Relaxed crystal structures

Sc4Se3S2 (C2/m), relaxed in r2SCAN+rVV10:
{"group": "C2/m", "cell": {"a": 12.637, "b": 3.796, "c": 9.337, "beta": 121.38}, "sites": [["Sc", "4i", 0.2059, 0, 0.3173], ["Sc", "4i", 0.4058, 0, 0.1095], ["Se", "2a", 0, 0, 0], ["Se", "4i", 0.1956, 0, 0.7927], ["S", "4i", 0.394, 0, 0.6074]]}

Sc4Se3S2 (R-3m), relaxed in r2SCAN+rVV10:
{"group": "R-3m", "cell": {"a": 3.769, "c": 46.508}, "sites": [["Sc", "6c", 0, 0, 0.299], ["Sc", "6c", 0, 0, 0.1019], ["Se", "3a", 0, 0, 0], ["Se", "6c", 0, 0, 0.2013], ["S", "6c", 0, 0, 0.3995]]}

Sc4Se3S2 (C2/m), relaxed in r2SCAN+rVV10:
{"group": "C2/m", "cell": {"a": 12.487, "b": 3.733, "c": 9.209, "beta": 118.84}, "sites": [["Sc", "4i", 0.2064, 0, 0.305], ["Sc", "4i", 0.394, 0, 0.1077], ["Se", "2a", 0, 0, 0], ["S", "4i", 0.2067, 0, 0.8075], ["Se", "4i", 0.4025, 0, 0.5995]]}
